Relaxed surfaces of Be3Ge5Cu28 (P31m)

Miller indices refer to the conventional cell with roughly a = 8.7 Å, c = 6.1 Å. A slab's termination, or an adsorbate's site, needn't be the most stable one. Unless it was free, the lattice is the bulk crystal's, which may come from another functional.

A (0001) slab with Cl added as an adsorbate (6 Be, 1 Cl, 56 Cu and 10 Ge atoms), relaxed in RPBE with the first 48 atoms held:
73
Lattice="9.0745 0 0 -4.5372 7.8587 0 0 0 24.8631" pbc="T T F"
Ge 4.537 2.62 5.714
Ge 0 5.239 5.714
Cu 4.517 0 5.928
Cu -2.259 3.912 5.928
Cu 2.279 3.947 5.928
Cu 0 0 6.041
Cu 2.257 1.314 5.987
Cu 6.808 1.298 5.987
Cu 0.009 2.612 5.987
Cu 4.546 5.247 5.987
Cu -2.28 6.545 5.987
Cu 2.271 6.561 5.987
Cu 5.251 1.316 8.034
Cu 3.051 2.653 8.034
Cu 5.309 3.89 8.034
Cu 0.772 3.969 8.034
Cu -1.486 5.206 8.034
Cu 0.714 6.543 8.034
Cu 2.976 0 8.067
Cu -1.488 2.577 8.067
Cu 3.049 5.282 8.067
Cu 7.586 0 8.152
Cu 0.744 1.289 8.152
Cu -3.793 6.57 8.152
Cu 3.732 1.285 10.15
Cu 6.096 2.59 10.15
Cu -0.753 3.875 10.15
Cu 3.784 3.984 10.15
Cu 1.558 5.269 10.15
Cu -0.805 6.574 10.15
Be 1.46 0 10.188
Ge 6.083 0 10.151
Be -0.73 1.265 10.188
Ge 1.496 2.591 10.151
Ge -3.041 5.268 10.151
Be 3.807 6.594 10.188
Cu 0 0 12.175
Cu 4.521 0 12.306
Cu 2.228 1.272 12.275
Cu 6.859 1.294 12.275
Cu -0.013 2.566 12.275
Ge 4.537 2.62 12.312
Cu -2.26 3.915 12.306
Cu 2.277 3.944 12.306
Ge 0 5.239 12.312
Cu 4.525 5.293 12.275
Cu -2.309 6.587 12.275
Cu 2.322 6.565 12.275
Cu 2.969 0 14.418
Cu 5.271 1.287 14.403
Cu -1.484 2.571 14.418
Cu 3.016 2.65 14.403
Cu 0.787 3.938 14.403
Cu 5.324 3.921 14.403
Cu -1.521 5.208 14.403
Cu 3.053 5.288 14.418
Cu 0.734 6.572 14.403
Cu 7.58 0 14.517
Cu 0.747 1.294 14.517
Cu -3.79 6.565 14.517
Be 1.579 0 16.361
Be -0.789 1.367 16.361
Be 3.748 6.492 16.361
Cu 3.626 1.308 16.524
Cu 6.129 2.486 16.524
Cu -0.68 3.794 16.524
Cu 3.857 4.065 16.524
Cu 1.592 5.373 16.524
Cu -0.912 6.551 16.524
Ge 5.826 0 16.686
Ge 1.624 2.813 16.686
Ge -2.913 5.045 16.686
Cl 0 0 17.905

A (0001) slab with Cl added as an adsorbate (6 Be, 1 Cl, 56 Cu and 10 Ge atoms), relaxed in RPBE with the first 48 atoms held:
73
Lattice="9.0745 0 0 -4.5372 7.8587 0 0 0 24.8631" pbc="T T F"
Ge 4.537 2.62 5.714
Ge 0 5.239 5.714
Cu 4.517 0 5.928
Cu -2.259 3.912 5.928
Cu 2.279 3.947 5.928
Cu 0 0 6.041
Cu 2.257 1.314 5.987
Cu 6.808 1.298 5.987
Cu 0.009 2.612 5.987
Cu 4.546 5.247 5.987
Cu -2.28 6.545 5.987
Cu 2.271 6.561 5.987
Cu 5.251 1.316 8.034
Cu 3.051 2.653 8.034
Cu 5.309 3.89 8.034
Cu 0.772 3.969 8.034
Cu -1.486 5.206 8.034
Cu 0.714 6.543 8.034
Cu 2.976 0 8.067
Cu -1.488 2.577 8.067
Cu 3.049 5.282 8.067
Cu 7.586 0 8.152
Cu 0.744 1.289 8.152
Cu -3.793 6.57 8.152
Cu 3.732 1.285 10.15
Cu 6.096 2.59 10.15
Cu -0.753 3.875 10.15
Cu 3.784 3.984 10.15
Cu 1.558 5.269 10.15
Cu -0.805 6.574 10.15
Be 1.46 0 10.188
Ge 6.083 0 10.151
Be -0.73 1.265 10.188
Ge 1.496 2.591 10.151
Ge -3.041 5.268 10.151
Be 3.807 6.594 10.188
Cu 0 0 12.175
Cu 4.521 0 12.306
Cu 2.228 1.272 12.275
Cu 6.859 1.294 12.275
Cu -0.013 2.566 12.275
Ge 4.537 2.62 12.312
Cu -2.26 3.915 12.306
Cu 2.277 3.944 12.306
Ge 0 5.239 12.312
Cu 4.525 5.293 12.275
Cu -2.309 6.587 12.275
Cu 2.322 6.565 12.275
Cu 5.326 1.281 14.436
Cu -1.488 2.577 14.443
Cu 3.039 2.618 14.395
Cu 0.765 3.887 14.436
Cu 5.332 3.947 14.437
Cu -1.547 5.214 14.437
Cu 3.045 5.269 14.407
Cu 0.751 6.536 14.395
Cu -3.79 6.564 14.408
Cu -1.548 7.856 14.407
Cu 7.58 0.02 14.474
Cu 0.731 1.304 14.474
Be 3.753 6.497 16.265
Be -2.966 7.857 16.265
Be -0.718 1.243 16.408
Cu 3.816 1.224 16.519
Cu 6.029 2.599 16.51
Cu -0.728 3.937 16.51
Cu 3.86 4.006 16.52
Cu 1.569 5.166 16.519
Cu -0.862 6.519 16.52
Ge 1.704 2.528 16.649
Ge 1.496 7.647 16.649
Ge -3.133 5.426 16.802
Cl -1.22 2.113 18.22

A (0001) slab with OH added as an adsorbate (6 Be, 56 Cu, 10 Ge, 1 H and 1 O atoms), relaxed in RPBE with the first 48 atoms held:
74
Lattice="9.0745 0 0 -4.5372 7.8587 0 0 0 24.8631" pbc="T T F"
Ge 4.537 2.62 5.714
Ge 0 5.239 5.714
Cu 4.517 0 5.928
Cu -2.259 3.912 5.928
Cu 2.279 3.947 5.928
Cu 0 0 6.041
Cu 2.257 1.314 5.987
Cu 6.808 1.298 5.987
Cu 0.009 2.612 5.987
Cu 4.546 5.247 5.987
Cu -2.28 6.545 5.987
Cu 2.271 6.561 5.987
Cu 5.251 1.316 8.034
Cu 3.051 2.653 8.034
Cu 5.309 3.89 8.034
Cu 0.772 3.969 8.034
Cu -1.486 5.206 8.034
Cu 0.714 6.543 8.034
Cu 2.976 0 8.067
Cu -1.488 2.577 8.067
Cu 3.049 5.282 8.067
Cu 7.586 0 8.152
Cu 0.744 1.289 8.152
Cu -3.793 6.57 8.152
Cu 3.732 1.285 10.15
Cu 6.096 2.59 10.15
Cu -0.753 3.875 10.15
Cu 3.784 3.984 10.15
Cu 1.558 5.269 10.15
Cu -0.805 6.574 10.15
Be 1.46 0 10.188
Ge 6.083 0 10.151
Be -0.73 1.265 10.188
Ge 1.496 2.591 10.151
Ge -3.041 5.268 10.151
Be 3.807 6.594 10.188
Cu 0 0 12.175
Cu 4.521 0 12.306
Cu 2.228 1.272 12.275
Cu 6.859 1.294 12.275
Cu -0.013 2.566 12.275
Ge 4.537 2.62 12.312
Cu -2.26 3.915 12.306
Cu 2.277 3.944 12.306
Ge 0 5.239 12.312
Cu 4.525 5.293 12.275
Cu -2.309 6.587 12.275
Cu 2.322 6.565 12.275
Cu 2.955 0 14.427
Cu 5.264 1.285 14.417
Cu -1.477 2.559 14.427
Cu 3.017 2.659 14.417
Cu 0.793 3.942 14.417
Cu 5.331 3.917 14.417
Cu -1.52 5.201 14.417
Cu 3.06 5.3 14.427
Cu 0.727 6.576 14.417
Cu 7.572 0 14.467
Cu 0.752 1.302 14.468
Cu -3.786 6.558 14.466
Be 8.318 1.306 16.366
Be 3.786 6.553 16.364
Be -3.028 7.854 16.365
Cu 3.596 1.305 16.544
Cu 6.146 2.466 16.545
Cu -0.669 3.769 16.545
Cu 3.869 4.093 16.545
Cu 1.611 5.399 16.545
Cu -0.937 6.555 16.545
Ge 5.802 0.003 16.71
Ge 1.638 2.839 16.71
Ge -2.9 5.028 16.709
O 0.001 0.002 17.253
H 0 0.001 18.229

A (0001) slab (6 Be, 56 Cu and 10 Ge atoms), relaxed in RPBE with the first 48 atoms held:
72
Lattice="9.0745 0 0 -4.5372 7.8587 0 0 0 24.8631" pbc="T T F"
Ge 4.537 2.62 5.714
Ge 0 5.239 5.714
Cu 4.517 0 5.928
Cu -2.259 3.912 5.928
Cu 2.279 3.947 5.928
Cu 0 0 6.041
Cu 2.257 1.314 5.987
Cu 6.808 1.298 5.987
Cu 0.009 2.612 5.987
Cu 4.546 5.247 5.987
Cu -2.28 6.545 5.987
Cu 2.271 6.561 5.987
Cu 5.251 1.316 8.034
Cu 3.051 2.653 8.034
Cu 5.309 3.89 8.034
Cu 0.772 3.969 8.034
Cu -1.486 5.206 8.034
Cu 0.714 6.543 8.034
Cu 2.976 0 8.067
Cu -1.488 2.577 8.067
Cu 3.049 5.282 8.067
Cu 7.586 0 8.152
Cu 0.744 1.289 8.152
Cu -3.793 6.57 8.152
Cu 3.732 1.285 10.15
Cu 6.096 2.59 10.15
Cu -0.753 3.875 10.15
Cu 3.784 3.984 10.15
Cu 1.558 5.269 10.15
Cu -0.805 6.574 10.15
Be 1.46 0 10.188
Ge 6.083 0 10.151
Be -0.73 1.265 10.188
Ge 1.496 2.591 10.151
Ge -3.041 5.268 10.151
Be 3.807 6.594 10.188
Cu 0 0 12.175
Cu 4.521 0 12.306
Cu 2.228 1.272 12.275
Cu 6.859 1.294 12.275
Cu -0.013 2.566 12.275
Ge 4.537 2.62 12.312
Cu -2.26 3.915 12.306
Cu 2.277 3.944 12.306
Ge 0 5.239 12.312
Cu 4.525 5.293 12.275
Cu -2.309 6.587 12.275
Cu 2.322 6.565 12.275
Cu 2.99 0 14.418
Cu 7.574 0 14.409
Cu 0.75 1.3 14.409
Cu 5.298 1.284 14.441
Cu -1.495 2.59 14.418
Cu 3.001 2.629 14.441
Cu 0.776 3.913 14.441
Cu 5.314 3.946 14.441
Cu -1.537 5.23 14.441
Cu 3.042 5.269 14.418
Cu -3.787 6.559 14.409
Cu 0.76 6.575 14.441
Be 1.505 0 16.262
Be -0.752 1.303 16.262
Be 3.785 6.556 16.262
Cu 3.701 1.296 16.523
Cu 6.102 2.558 16.523
Cu -0.729 3.853 16.523
Cu 3.809 4.006 16.523
Cu 1.565 5.301 16.523
Cu -0.836 6.563 16.523
Ge 6.165 0 16.771
Ge 1.455 2.52 16.771
Ge -3.083 5.339 16.772
